Relaxed structures from a DFT study of one Na atom on free-standing pristine monolayer 1H-MoS2, at 4% biaxial tension

They can include metastable forms and reference structures, such as a clean host or a free molecule. Learned potentials proposed many of the starting structures, and made any amorphous part.

A slab (Mo27NaS54, net moment 1 μB), relaxed in r2SCAN+rVV10:
82
Lattice="14.8468 8.5718 0 -14.8468 8.5718 0 0 0 17" pbc="T T F"
S -1.661 0.96 6.006
S 1.655 0.96 6.005
S -6.606 3.815 5.993
S -3.312 3.814 5.996
S -0.003 3.814 5.994
S 3.307 3.815 5.995
S 6.601 3.816 5.992
S -11.547 6.667 5.994
S -8.252 6.671 5.991
S -4.955 6.668 5.99
S -1.653 6.666 5.991
S 1.648 6.666 5.992
S 4.95 6.669 5.991
S 8.247 6.673 5.992
S 11.541 6.667 5.995
S -9.893 9.53 5.993
S -6.598 9.528 5.989
S -3.303 9.521 5.989
S -0.003 9.518 5.99
S 3.298 9.521 5.99
S 6.593 9.528 5.992
S 9.888 9.53 5.996
S -4.949 12.382 5.991
S -1.65 12.373 5.993
S 1.645 12.373 5.993
S 4.943 12.381 5.992
S -0.003 15.229 6.005
Mo -3.322 1.916 7.517
Mo -0.003 1.918 7.51
Mo 3.317 1.916 7.515
Mo -8.255 4.766 7.507
Mo -4.959 4.769 7.51
Mo -1.656 4.765 7.51
Mo 1.65 4.765 7.509
Mo 4.955 4.77 7.509
Mo 8.25 4.767 7.508
Mo -13.191 7.616 7.508
Mo -9.895 7.623 7.508
Mo -6.601 7.623 7.506
Mo -3.305 7.618 7.506
Mo -0.003 7.616 7.507
Mo 3.299 7.618 7.507
Mo 6.597 7.624 7.508
Mo 9.89 7.623 7.511
Mo 13.185 7.616 7.51
Mo -8.243 10.482 7.508
Mo -4.949 10.477 7.505
Mo -1.653 10.468 7.507
Mo 1.648 10.468 7.508
Mo 4.944 10.476 7.507
Mo 8.238 10.483 7.511
Mo -3.3 13.329 7.508
Mo -0.002 13.311 7.514
Mo 3.295 13.329 7.509
S -1.665 0.963 9.02
S 1.661 0.963 9.018
S -6.608 3.817 9.025
S -3.314 3.822 9.026
S -0.003 3.818 9.025
S 3.308 3.822 9.024
S 6.603 3.816 9.024
S -11.543 6.665 9.022
S -8.25 6.671 9.022
S -4.955 6.672 9.023
S -1.654 6.669 9.022
S 1.648 6.668 9.022
S 4.95 6.671 9.024
S 8.245 6.671 9.024
S 11.537 6.663 9.023
S -9.884 9.528 9.024
S -6.596 9.528 9.022
S -3.304 9.521 9.022
S -0.003 9.516 9.023
S 3.299 9.52 9.023
S 6.59 9.528 9.025
S 9.88 9.528 9.027
S -4.949 12.379 9.022
S -1.655 12.367 9.025
S 1.65 12.367 9.025
S 4.944 12.379 9.022
S -0.003 15.221 9.018
Na -0.002 17.14 11.011

A slab (Mo27NaS54, net moment 1 μB), relaxed in r2SCAN+rVV10:
82
Lattice="14.8468 8.5718 0 -14.8468 8.5718 0 0 0 17" pbc="T T F"
S -6.605 3.812 5.992
S -3.31 3.817 5.993
S -0.002 3.817 6.001
S 3.309 3.814 5.993
S 6.603 3.814 5.991
S -8.252 6.669 5.99
S -4.957 6.67 5.99
S -1.657 6.668 5.989
S 1.655 6.669 5.99
S 4.953 6.67 5.991
S 8.25 6.668 5.99
S -13.191 9.521 6.002
S -9.895 9.528 5.99
S -6.599 9.525 5.988
S -3.301 9.525 5.988
S -0.002 9.521 5.989
S 3.3 9.523 5.988
S 6.598 9.526 5.989
S 9.892 9.528 5.991
S 13.19 9.519 6.002
S -4.95 12.381 5.989
S -1.649 12.375 5.991
S 1.65 12.375 5.992
S 4.946 12.38 5.989
S -3.299 15.232 5.99
S -0.002 15.227 5.993
S 3.298 15.231 5.992
Mo -3.316 1.914 7.509
Mo -0.001 1.905 7.503
Mo 3.315 1.913 7.51
Mo -4.959 4.767 7.51
Mo -1.667 4.772 7.509
Mo 1.663 4.77 7.508
Mo 4.957 4.768 7.51
Mo 8.251 4.764 7.506
Mo -9.899 7.621 7.506
Mo -6.602 7.622 7.505
Mo -3.305 7.622 7.505
Mo -0.003 7.618 7.505
Mo 3.304 7.623 7.506
Mo 6.601 7.623 7.506
Mo 9.898 7.619 7.506
Mo -8.244 10.479 7.506
Mo -4.95 10.477 7.504
Mo -1.651 10.472 7.506
Mo 1.649 10.471 7.506
Mo 4.948 10.476 7.505
Mo 8.242 10.479 7.507
Mo -3.301 13.328 7.506
Mo 0 13.323 7.511
Mo 3.3 13.326 7.508
Mo 6.593 13.335 7.506
Mo -1.652 16.172 7.51
Mo 1.648 16.174 7.509
S -3.311 3.817 9.024
S -0.003 3.829 9.014
S 3.31 3.815 9.024
S 6.606 3.813 9.022
S -8.251 6.67 9.021
S -4.957 6.674 9.022
S -1.658 6.674 9.021
S 1.655 6.675 9.019
S 4.954 6.674 9.023
S 8.251 6.668 9.021
S -13.181 9.516 9.014
S -9.889 9.526 9.022
S -6.598 9.526 9.021
S -3.302 9.525 9.021
S -0.002 9.521 9.021
S 3.3 9.523 9.022
S 6.597 9.527 9.022
S 9.887 9.526 9.021
S 13.18 9.514 9.013
S -4.95 12.379 9.021
S -1.652 12.372 9.023
S 1.652 12.372 9.024
S 4.947 12.379 9.022
S 8.239 12.383 9.023
S -3.304 15.229 9.021
S -0.002 15.226 9.025
S 3.302 15.228 9.021
Na -0.004 1.902 11.012

A slab (Mo27NaS54, net moment 1 μB), relaxed in r2SCAN+rVV10:
82
Lattice="14.8468 8.5718 0 -14.8468 8.5718 0 0 0 17" pbc="T T F"
S -3.307 3.794 5.997
S -0.011 3.792 6.009
S 3.307 3.79 6.008
S -8.252 6.644 5.994
S -4.957 6.648 5.994
S -1.661 6.646 5.996
S 1.65 6.647 5.997
S 4.957 6.648 5.997
S 8.254 6.647 5.994
S -13.197 9.491 6.008
S -9.897 9.501 5.996
S -6.601 9.504 5.994
S -3.304 9.503 5.993
S -0.004 9.498 5.994
S 3.301 9.498 5.993
S 6.602 9.503 5.993
S 9.898 9.505 5.995
S 13.194 9.499 5.998
S -8.241 12.366 5.998
S -4.948 12.361 5.993
S -1.651 12.354 5.993
S 1.65 12.351 5.994
S 4.947 12.355 5.992
S 8.244 12.36 5.993
S -3.296 15.216 5.994
S -0.001 15.207 5.997
S 3.297 15.206 5.997
Mo -0.01 1.876 7.513
Mo -4.958 4.743 7.512
Mo 1.649 4.749 7.512
Mo -1.671 4.751 7.519
Mo 4.966 4.751 7.518
Mo -9.9 7.593 7.511
Mo -6.604 7.599 7.51
Mo -3.308 7.601 7.511
Mo -0.007 7.597 7.511
Mo 3.304 7.599 7.512
Mo 6.606 7.601 7.512
Mo 9.902 7.599 7.51
Mo -11.539 10.448 7.513
Mo 1.649 10.448 7.509
Mo -8.246 10.456 7.512
Mo -4.951 10.457 7.509
Mo -1.653 10.452 7.509
Mo 4.95 10.452 7.509
Mo 8.247 10.456 7.509
Mo 11.543 10.459 7.513
Mo -6.591 13.315 7.512
Mo -3.298 13.31 7.509
Mo -0.001 13.302 7.511
Mo 3.3 13.301 7.511
Mo 6.595 13.31 7.509
Mo 1.648 16.145 7.518
Mo -1.651 16.163 7.512
S -3.315 3.792 9.029
S -0.017 3.795 9.022
S 3.313 3.793 9.023
S -8.25 6.643 9.025
S -4.959 6.649 9.027
S 8.256 6.648 9.027
S -1.663 6.655 9.028
S 1.65 6.652 9.025
S 4.959 6.656 9.028
S -13.197 9.483 9.022
S -9.893 9.498 9.027
S -6.599 9.502 9.026
S -3.304 9.506 9.026
S -0.005 9.501 9.024
S 3.301 9.501 9.026
S 6.602 9.505 9.026
S 9.895 9.504 9.026
S 13.189 9.496 9.027
S 1.65 12.35 9.026
S -8.233 12.363 9.028
S -4.946 12.36 9.026
S -1.652 12.352 9.025
S 4.949 12.353 9.026
S 8.241 12.359 9.026
S -3.298 15.214 9.026
S -0.007 15.2 9.028
S 3.303 15.199 9.027
Na 1.647 2.821 11.008
